Relaxed structures from a DFT study of BMe3 adsorbed on α-quartz SiO2(0001) with 9.7 geminal silanols per nm²

They can include metastable forms and reference structures, such as a clean host or a free molecule. Learned potentials proposed many of the starting structures, and made any amorphous part.

A slab (BC3H37O84Si35), relaxed in r2SCAN+rVV10 with the first 56 atoms held:
160
Lattice="12.8783 0 0 -6.4392 11.153 0 0 0 30" pbc="T T F"
O 4.898 0.035 5
H 0.004 0.703 5.009
O 0.299 1.628 5
H 8.283 2.296 5.009
O 8.578 3.221 5
H 3.683 3.89 5.009
O 3.978 4.815 5
H -0.916 5.483 5.009
O -0.621 6.408 5
H 7.363 7.076 5.009
O 7.658 8.001 5
H 2.764 8.669 5.009
O 3.058 9.595 5
H -1.836 10.263 5.009
H 6.634 0.006 5.192
H 2.035 1.599 5.192
H 10.314 3.192 5.192
H 5.714 4.786 5.192
H 1.115 6.379 5.192
H -3.485 7.972 5.192
H 4.794 9.565 5.192
O 7.541 0.274 5.441
O 2.942 1.867 5.441
O -1.658 3.46 5.441
O 6.621 5.053 5.441
O 2.022 6.647 5.441
O -2.578 8.24 5.441
O 5.701 9.833 5.441
Si 4.106 0.968 6.098
Si -0.493 2.562 6.098
Si 7.786 4.155 6.098
Si 3.187 5.748 6.098
Si -1.413 7.341 6.098
Si 6.866 8.935 6.098
Si 2.267 10.528 6.098
O 9.677 0.513 6.697
O 5.077 2.107 6.697
O 0.478 3.7 6.697
O 8.757 5.293 6.697
O 4.157 6.887 6.697
O -0.442 8.48 6.697
O -5.042 10.073 6.697
O -0.869 1.538 7.291
O 7.41 3.131 7.291
O 2.81 4.724 7.291
O -1.789 6.317 7.291
O 6.49 7.911 7.291
O 1.891 9.504 7.291
O -2.709 11.097 7.291
Si 10.744 0.739 7.89
Si 6.144 2.333 7.89
Si 1.545 3.926 7.89
Si -3.054 5.519 7.89
Si 5.224 7.113 7.89
Si 0.625 8.706 7.89
Si -3.974 10.299 7.89
O 6.615 0.912 8.483
O 2.018 2.507 8.487
O 10.297 4.099 8.483
O 5.696 5.693 8.486
O 1.096 7.285 8.484
O -3.501 8.879 8.485
O 4.778 10.473 8.484
O 10.067 1.575 9.096
O 5.467 3.166 9.096
O 0.864 4.76 9.094
O 9.148 6.354 9.096
O 4.545 7.949 9.094
O -0.052 9.54 9.096
O -4.652 11.135 9.096
Si 1.75 1.476 9.701
Si 10.029 3.069 9.7
Si 5.427 4.66 9.698
Si 0.826 6.255 9.698
Si -3.769 7.849 9.7
Si 4.51 9.443 9.7
Si -0.092 11.035 9.698
O 4.897 0.089 10.378
O 0.3 1.685 10.38
O 8.578 3.279 10.378
O 3.971 4.86 10.368
O -0.624 6.463 10.38
O 7.659 8.057 10.378
O 3.06 9.653 10.38
O 7.491 0.122 10.815
O 2.894 1.711 10.82
O -1.704 3.31 10.815
O 6.568 4.896 10.819
O 1.971 6.491 10.814
O -2.625 8.088 10.818
O 5.655 9.68 10.816
Si 4.191 1.03 11.489
Si -0.407 2.631 11.486
Si 7.868 4.219 11.487
Si 3.27 5.808 11.475
Si -1.329 7.407 11.489
Si 6.951 9 11.486
Si 2.351 10.599 11.484
O 9.855 0.547 11.985
O 5.26 2.125 11.994
O 0.663 3.726 11.991
O 8.934 5.317 11.991
O 4.349 6.903 11.961
O -0.258 8.5 11.994
O -4.859 10.094 11.994
O 3.741 0.202 12.802
O -0.862 1.807 12.8
O 7.421 3.389 12.799
O 2.826 4.99 12.796
O -1.783 6.58 12.801
O 6.497 8.17 12.797
O 1.901 9.773 12.799
Si 10.769 0.896 13.279
Si 6.172 2.483 13.287
Si 1.576 4.084 13.284
Si -3.033 5.673 13.286
Si 5.252 7.25 13.261
Si 0.656 8.861 13.285
Si -3.95 10.452 13.289
O 6.913 1.233 13.999
O 2.315 2.834 13.996
O -2.289 4.422 13.993
O 5.992 6.001 13.969
O 1.409 7.611 13.987
O -3.212 9.203 14.005
O 5.081 10.789 13.965
H 6.503 0.368 14.195
H 1.904 1.967 14.186
H 10.178 3.558 14.192
H 5.579 5.138 14.172
H 1.003 6.742 14.182
H 3.337 7.94 14.221
H -3.627 8.342 14.206
H 4.651 9.942 14.187
H 0.612 0.006 14.282
O 1.565 0.204 14.291
H 8.897 1.577 14.305
O 9.85 1.778 14.303
H 4.296 3.187 14.297
O 5.25 3.383 14.296
H -0.298 4.792 14.289
O 0.655 4.988 14.29
H 7.967 6.374 14.285
O 8.922 6.567 14.297
O 4.294 8.134 14.258
H -1.222 9.552 14.297
O -0.268 9.748 14.301
H 6.377 9.403 16.117
H 6.704 7.655 16.254
H 2.561 9.198 16.417
H 4.69 5.958 16.508
H 3.912 10.361 16.468
H 3.016 6.567 16.551
C 6.109 8.484 16.645
B 4.559 8.201 16.688
C 3.549 9.401 16.843
C 4.035 6.733 16.912
H 6.443 8.632 17.681
H 3.375 9.541 17.919
H 3.995 6.562 17.996

A slab (BC3H37O84Si35), relaxed in r2SCAN+rVV10 with the first 56 atoms held:
160
Lattice="12.8783 0 0 -6.4392 11.153 0 0 0 30" pbc="T T F"
O 4.898 0.035 5
H 0.004 0.703 5.009
O 0.299 1.628 5
H 8.283 2.296 5.009
O 8.578 3.221 5
H 3.683 3.89 5.009
O 3.978 4.815 5
H -0.916 5.483 5.009
O -0.621 6.408 5
H 7.363 7.076 5.009
O 7.658 8.001 5
H 2.764 8.669 5.009
O 3.058 9.595 5
H -1.836 10.263 5.009
H 6.634 0.006 5.192
H 2.035 1.599 5.192
H 10.314 3.192 5.192
H 5.714 4.786 5.192
H 1.115 6.379 5.192
H -3.485 7.972 5.192
H 4.794 9.565 5.192
O 7.541 0.274 5.441
O 2.942 1.867 5.441
O -1.658 3.46 5.441
O 6.621 5.053 5.441
O 2.022 6.647 5.441
O -2.578 8.24 5.441
O 5.701 9.833 5.441
Si 4.106 0.968 6.098
Si -0.493 2.562 6.098
Si 7.786 4.155 6.098
Si 3.187 5.748 6.098
Si -1.413 7.341 6.098
Si 6.866 8.935 6.098
Si 2.267 10.528 6.098
O 9.677 0.513 6.697
O 5.077 2.107 6.697
O 0.478 3.7 6.697
O 8.757 5.293 6.697
O 4.157 6.887 6.697
O -0.442 8.48 6.697
O -5.042 10.073 6.697
O -0.869 1.538 7.291
O 7.41 3.131 7.291
O 2.81 4.724 7.291
O -1.789 6.317 7.291
O 6.49 7.911 7.291
O 1.891 9.504 7.291
O -2.709 11.097 7.291
Si 10.744 0.739 7.89
Si 6.144 2.333 7.89
Si 1.545 3.926 7.89
Si -3.054 5.519 7.89
Si 5.224 7.113 7.89
Si 0.625 8.706 7.89
Si -3.974 10.299 7.89
O 6.617 0.913 8.485
O 2.018 2.506 8.484
O 10.296 4.098 8.482
O 5.698 5.694 8.486
O 1.098 7.286 8.484
O -3.502 8.879 8.486
O 4.776 10.471 8.483
O 10.066 1.573 9.096
O 5.466 3.169 9.096
O 0.868 4.762 9.096
O 9.147 6.351 9.096
O 4.543 7.947 9.095
O -0.052 9.541 9.096
O -4.653 11.135 9.094
Si 1.75 1.476 9.699
Si 10.027 3.068 9.698
Si 5.43 4.663 9.701
Si 0.83 6.256 9.7
Si -3.772 7.846 9.698
Si 4.505 9.441 9.698
Si -0.09 11.036 9.7
O 4.898 0.091 10.378
O 0.299 1.686 10.379
O 8.576 3.276 10.377
O 3.979 4.873 10.379
O -0.622 6.466 10.377
O 7.649 8.046 10.367
O 3.056 9.651 10.378
O 7.493 0.122 10.818
O 2.894 1.714 10.816
O -1.708 3.309 10.815
O 6.573 4.898 10.819
O 1.975 6.497 10.816
O -2.632 8.082 10.819
O 5.651 9.678 10.814
Si 4.191 1.034 11.485
Si -0.409 2.632 11.483
Si 7.87 4.217 11.488
Si 3.272 5.818 11.486
Si -1.331 7.405 11.486
Si 6.949 8.994 11.474
Si 2.35 10.594 11.488
O 9.86 0.534 11.993
O 5.259 2.127 11.993
O 0.656 3.733 11.984
O 8.94 5.312 11.993
O 4.342 6.913 11.991
O -0.265 8.504 11.99
O -4.849 10.088 11.959
O 3.737 0.204 12.797
O -0.859 1.807 12.798
O 7.421 3.388 12.8
O 2.819 4.992 12.799
O -1.778 6.575 12.799
O 6.506 8.177 12.796
O 1.897 9.767 12.8
Si 10.775 0.894 13.283
Si 6.169 2.485 13.288
Si 1.571 4.082 13.278
Si -3.027 5.669 13.286
Si 5.256 7.271 13.284
Si 0.647 8.86 13.285
Si -3.947 10.437 13.26
O 6.907 1.236 14.002
O 2.32 2.822 13.965
O -2.285 4.419 13.997
O 5.995 6.02 13.994
O 1.39 7.609 13.991
O -3.206 9.188 13.969
O 5.09 10.796 13.982
H 6.492 0.374 14.204
H 1.891 1.974 14.186
H 10.184 3.554 14.195
H 5.584 5.153 14.185
H 0.979 6.744 14.19
H -3.619 8.325 14.173
H 4.684 9.928 14.181
H -5.865 11.126 14.214
O 1.531 0.166 14.255
H 8.897 1.584 14.296
O 9.851 1.779 14.301
H 4.292 3.191 14.282
O 5.245 3.39 14.29
H -0.302 4.764 14.303
O 0.651 4.964 14.301
H 7.976 6.374 14.296
O 8.93 6.569 14.295
H 3.382 7.979 14.288
O 4.335 8.174 14.291
H -1.232 9.561 14.283
O -0.278 9.753 14.296
H 3.59 1.429 16.139
H -2.52 10.834 16.281
H -0.23 1.218 16.405
H 1.118 2.382 16.463
H -4.537 9.134 16.5
H 6.666 9.743 16.53
B 1.768 0.224 16.689
C 3.317 0.509 16.664
C 0.754 1.422 16.837
C -5.197 9.908 16.901
H 3.639 0.659 17.704
H 0.574 1.563 17.912
H -5.246 9.732 17.984

A slab (BC3H37O84Si35), relaxed in r2SCAN+rVV10 with the first 56 atoms held:
160
Lattice="12.8783 0 0 -6.4392 11.153 0 0 0 30" pbc="T T F"
O 4.898 0.035 5
H 0.004 0.703 5.009
O 0.299 1.628 5
H 8.283 2.296 5.009
O 8.578 3.221 5
H 3.683 3.89 5.009
O 3.978 4.815 5
H -0.916 5.483 5.009
O -0.621 6.408 5
H 7.363 7.076 5.009
O 7.658 8.001 5
H 2.764 8.669 5.009
O 3.058 9.595 5
H -1.836 10.263 5.009
H 6.634 0.006 5.192
H 2.035 1.599 5.192
H 10.314 3.192 5.192
H 5.714 4.786 5.192
H 1.115 6.379 5.192
H -3.485 7.972 5.192
H 4.794 9.565 5.192
O 7.541 0.274 5.441
O 2.942 1.867 5.441
O -1.658 3.46 5.441
O 6.621 5.053 5.441
O 2.022 6.647 5.441
O -2.578 8.24 5.441
O 5.701 9.833 5.441
Si 4.106 0.968 6.098
Si -0.493 2.562 6.098
Si 7.786 4.155 6.098
Si 3.187 5.748 6.098
Si -1.413 7.341 6.098
Si 6.866 8.935 6.098
Si 2.267 10.528 6.098
O 9.677 0.513 6.697
O 5.077 2.107 6.697
O 0.478 3.7 6.697
O 8.757 5.293 6.697
O 4.157 6.887 6.697
O -0.442 8.48 6.697
O -5.042 10.073 6.697
O -0.869 1.538 7.291
O 7.41 3.131 7.291
O 2.81 4.724 7.291
O -1.789 6.317 7.291
O 6.49 7.911 7.291
O 1.891 9.504 7.291
O -2.709 11.097 7.291
Si 10.744 0.739 7.89
Si 6.144 2.333 7.89
Si 1.545 3.926 7.89
Si -3.054 5.519 7.89
Si 5.224 7.113 7.89
Si 0.625 8.706 7.89
Si -3.974 10.299 7.89
O 6.615 0.912 8.484
O 2.017 2.506 8.485
O 10.297 4.099 8.485
O 5.695 5.691 8.482
O 1.098 7.287 8.487
O -3.502 8.879 8.484
O 4.778 10.473 8.486
O 10.065 1.575 9.094
O 5.467 3.167 9.096
O 0.868 4.762 9.096
O 9.148 6.355 9.096
O 4.548 7.945 9.096
O -0.056 9.541 9.094
O -4.651 11.134 9.096
Si 1.75 1.476 9.7
Si 10.029 3.069 9.7
Si 5.428 4.662 9.698
Si 0.831 6.256 9.701
Si -3.769 7.849 9.7
Si 4.508 9.439 9.699
Si -0.094 11.034 9.698
O 4.896 0.091 10.38
O 0.299 1.683 10.379
O 8.579 3.279 10.38
O 3.978 4.87 10.379
O -0.62 6.465 10.381
O 7.659 8.059 10.378
O 3.051 9.638 10.367
O 7.491 0.118 10.814
O 2.894 1.715 10.818
O -1.704 3.307 10.816
O 6.573 4.903 10.814
O 1.974 6.492 10.82
O -2.623 8.09 10.816
O 5.648 9.675 10.82
Si 4.19 1.034 11.488
Si -0.408 2.627 11.486
Si 7.87 4.226 11.484
Si 3.271 5.811 11.489
Si -1.326 7.411 11.487
Si 6.949 8.999 11.487
Si 2.351 10.587 11.474
O 9.87 0.527 11.959
O 5.261 2.128 11.993
O 0.661 3.72 11.994
O 8.936 5.327 11.985
O 4.34 6.906 11.995
O -0.256 8.506 11.992
O -4.864 10.097 11.991
O 3.737 0.207 12.801
O -0.863 1.798 12.798
O 7.42 3.401 12.799
O 2.821 4.982 12.802
O -1.781 6.587 12.801
O 6.501 8.169 12.8
O 1.907 9.77 12.796
Si 10.77 0.878 13.261
Si 6.175 2.488 13.284
Si 1.571 4.079 13.289
Si -3.029 5.676 13.28
Si 5.252 7.264 13.288
Si 0.657 8.864 13.285
Si -3.952 10.454 13.286
O 6.929 1.237 13.983
O 2.31 2.83 14.003
O -2.279 4.417 13.968
O 5.993 6.014 13.999
O 1.395 7.614 13.997
O -3.209 9.203 13.993
O 5.071 10.784 13.974
H 6.523 0.369 14.18
H 8.85 1.569 14.209
H 1.895 1.968 14.204
H 10.169 3.569 14.187
H 5.583 5.148 14.197
H 0.985 6.747 14.187
H -3.62 8.338 14.192
H 4.658 9.92 14.176
H 0.609 0.002 14.286
O 1.563 0.195 14.297
O 9.807 1.763 14.252
H 4.298 3.178 14.297
O 5.252 3.374 14.302
H -0.307 4.783 14.285
O 0.646 4.983 14.292
H 7.977 6.359 14.305
O 8.93 6.559 14.303
H 3.377 7.968 14.299
O 4.331 8.164 14.297
H -1.217 9.572 14.29
O -0.264 9.768 14.291
H -1.055 3.039 16.197
H -0.724 1.289 16.291
H 7.995 2.794 16.375
H 9.338 3.965 16.443
H 8.473 0.168 16.473
H 3.712 10.723 16.494
B 9.997 1.812 16.681
C 11.545 2.104 16.69
C 8.974 3.004 16.816
C 9.475 0.339 16.876
H -1.027 2.222 17.739
H 8.784 3.148 17.888
H 9.392 0.161 17.957

A slab (BC3H37O84Si35), relaxed in r2SCAN+rVV10 with the first 56 atoms held:
160
Lattice="12.8783 0 0 -6.4392 11.153 0 0 0 30" pbc="T T F"
O 4.898 0.035 5
H 0.004 0.703 5.009
O 0.299 1.628 5
H 8.283 2.296 5.009
O 8.578 3.221 5
H 3.683 3.89 5.009
O 3.978 4.815 5
H -0.916 5.483 5.009
O -0.621 6.408 5
H 7.363 7.076 5.009
O 7.658 8.001 5
H 2.764 8.669 5.009
O 3.058 9.595 5
H -1.836 10.263 5.009
H 6.634 0.006 5.192
H 2.035 1.599 5.192
H 10.314 3.192 5.192
H 5.714 4.786 5.192
H 1.115 6.379 5.192
H -3.485 7.972 5.192
H 4.794 9.565 5.192
O 7.541 0.274 5.441
O 2.942 1.867 5.441
O -1.658 3.46 5.441
O 6.621 5.053 5.441
O 2.022 6.647 5.441
O -2.578 8.24 5.441
O 5.701 9.833 5.441
Si 4.106 0.968 6.098
Si -0.493 2.562 6.098
Si 7.786 4.155 6.098
Si 3.187 5.748 6.098
Si -1.413 7.341 6.098
Si 6.866 8.935 6.098
Si 2.267 10.528 6.098
O 9.677 0.513 6.697
O 5.077 2.107 6.697
O 0.478 3.7 6.697
O 8.757 5.293 6.697
O 4.157 6.887 6.697
O -0.442 8.48 6.697
O -5.042 10.073 6.697
O -0.869 1.538 7.291
O 7.41 3.131 7.291
O 2.81 4.724 7.291
O -1.789 6.317 7.291
O 6.49 7.911 7.291
O 1.891 9.504 7.291
O -2.709 11.097 7.291
Si 10.744 0.739 7.89
Si 6.144 2.333 7.89
Si 1.545 3.926 7.89
Si -3.054 5.519 7.89
Si 5.224 7.113 7.89
Si 0.625 8.706 7.89
Si -3.974 10.299 7.89
O 6.617 0.913 8.485
O 2.018 2.506 8.485
O 10.296 4.098 8.482
O 5.698 5.694 8.487
O 1.097 7.286 8.484
O -3.502 8.879 8.486
O 4.776 10.472 8.484
O 10.066 1.573 9.096
O 5.467 3.169 9.096
O 0.868 4.762 9.096
O 9.148 6.351 9.096
O 4.543 7.947 9.094
O -0.052 9.541 9.096
O -4.653 11.135 9.094
Si 1.75 1.476 9.7
Si 10.027 3.068 9.698
Si 5.43 4.662 9.701
Si 0.83 6.256 9.7
Si -3.772 7.846 9.698
Si 4.505 9.441 9.698
Si -0.09 11.036 9.7
O 4.898 0.091 10.377
O 0.3 1.686 10.38
O 8.576 3.276 10.378
O 3.979 4.872 10.38
O -0.621 6.466 10.378
O 7.65 8.045 10.367
O 3.056 9.651 10.379
O 7.493 0.122 10.818
O 2.894 1.714 10.816
O -1.707 3.309 10.815
O 6.573 4.898 10.82
O 1.976 6.497 10.816
O -2.631 8.082 10.82
O 5.651 9.677 10.814
Si 4.191 1.034 11.486
Si -0.409 2.632 11.484
Si 7.87 4.217 11.488
Si 3.272 5.818 11.487
Si -1.331 7.405 11.487
Si 6.95 8.993 11.474
Si 2.35 10.594 11.488
O 9.86 0.535 11.993
O 5.26 2.127 11.994
O 0.656 3.733 11.985
O 8.939 5.312 11.994
O 4.343 6.912 11.992
O -0.265 8.504 11.991
O -4.848 10.086 11.959
O 3.738 0.203 12.797
O -0.859 1.807 12.799
O 7.42 3.388 12.801
O 2.818 4.993 12.8
O -1.778 6.575 12.8
O 6.506 8.176 12.796
O 1.897 9.767 12.801
Si 10.774 0.895 13.284
Si 6.169 2.485 13.289
Si 1.57 4.082 13.279
Si -3.027 5.67 13.288
Si 5.256 7.27 13.284
Si 0.647 8.86 13.286
Si -3.947 10.437 13.26
O 6.907 1.236 14.003
O 2.32 2.823 13.967
O -2.286 4.42 13.999
O 5.994 6.02 13.996
O 1.39 7.609 13.992
O -3.207 9.189 13.972
O 5.088 10.796 13.982
H 6.492 0.374 14.204
H 1.89 1.975 14.187
H 10.183 3.554 14.196
H 5.584 5.152 14.186
H 0.979 6.744 14.191
H -3.621 8.325 14.174
H 4.682 9.928 14.179
H -5.865 11.128 14.211
O 1.531 0.169 14.252
H 8.897 1.585 14.297
O 9.851 1.781 14.302
H 4.292 3.191 14.283
O 5.245 3.389 14.291
H -0.303 4.765 14.304
O 0.65 4.965 14.302
H 7.976 6.374 14.298
O 8.93 6.57 14.296
H 3.382 7.979 14.29
O 4.336 8.175 14.291
H -1.231 9.561 14.286
O -0.277 9.754 14.297
H 3.561 1.445 16.191
H -2.547 10.848 16.282
H -0.267 1.199 16.379
H 1.074 2.371 16.447
H -4.548 9.128 16.493
H 6.651 9.725 16.473
B 1.736 0.217 16.679
C 3.284 0.509 16.683
C 0.713 1.409 16.818
C -5.224 9.896 16.875
H 3.591 0.625 17.731
H 0.524 1.549 17.891
H -5.306 9.719 17.956
